Relaxed crystal structures

Rb2Mn3S4 (Ibam), relaxed in r2SCAN:
{"group": "Ibam", "cell": {"a": 5.775, "b": 11.255, "c": 13.681}, "sites": [["Rb", "8j", 0.2341, 0.3791, 0], ["Mn", "4a", 0, 0, 0.25], ["Mn", "8g", 0, 0.2629, 0.25], ["S", "16k", 0.2256, 0.133, 0.1499]]}

SrS (Pm-3m), relaxed in r2SCAN:
{"group": "Pm-3m", "cell": {"a": 3.652}, "sites": [["Sr", "1a", 0, 0, 0], ["S", "1b", 0.5, 0.5, 0.5]]}

Rb2Hg2MnS4 (C2/c), relaxed in r2SCAN:
{"group": "I2/a", "cell": {"a": 13.998, "b": 11.635, "c": 5.979, "beta": 90.52}, "sites": [["Rb", "8f", 0.0064, 0.3788, 0.2387], ["Mn", "4e", 0.25, 0.2629, 0], ["Hg", "4e", 0.25, -0.0088, 0], ["Hg", "4e", 0.25, 0.6472, 0], ["S", "8f", 0.1505, 0.1398, 0.2333], ["S", "8f", 0.1309, 0.8688, 0.7718]]}

Rb2Be2MnS4 (C2/c), relaxed in r2SCAN:
{"group": "I2/a", "cell": {"a": 13.46, "b": 10.548, "c": 5.461, "beta": 89.39}, "sites": [["Rb", "8f", -0.0032, 0.3752, 0.2296], ["Mn", "4e", 0.25, 0.2753, 0], ["Be", "4e", 0.25, -0.0089, 0], ["Be", "4e", 0.25, 0.7354, 0], ["S", "8f", 0.1534, 0.1171, 0.2076], ["S", "8f", 0.166, 0.8645, 0.7759]]}

Rb2MnS2 (P42/mcm), relaxed in r2SCAN:
{"group": "P4_2/mcm", "cell": {"a": 6.843, "c": 6.299}, "sites": [["Rb", "4i", 0.3047, 0.3047, 0], ["Mn", "2b", 0, 0, 0.25], ["S", "4j", 0.1913, 0.1913, 0.5]]}

Rb2Li3MnS4 (Ibam), relaxed in r2SCAN:
{"group": "Ibam", "cell": {"a": 12.977, "b": 11.839, "c": 5.819}, "sites": [["Rb", "8j", 0.239, 0.376, 0], ["Mn", "4a", 0, 0, 0.25], ["Li", "4b", 0.5, 0, 0.25], ["Li", "8g", 0, 0.2635, 0.25], ["S", "8j", 0.0857, 0.1158, 0], ["S", "8j", 0.8961, 0.3717, 0]]}
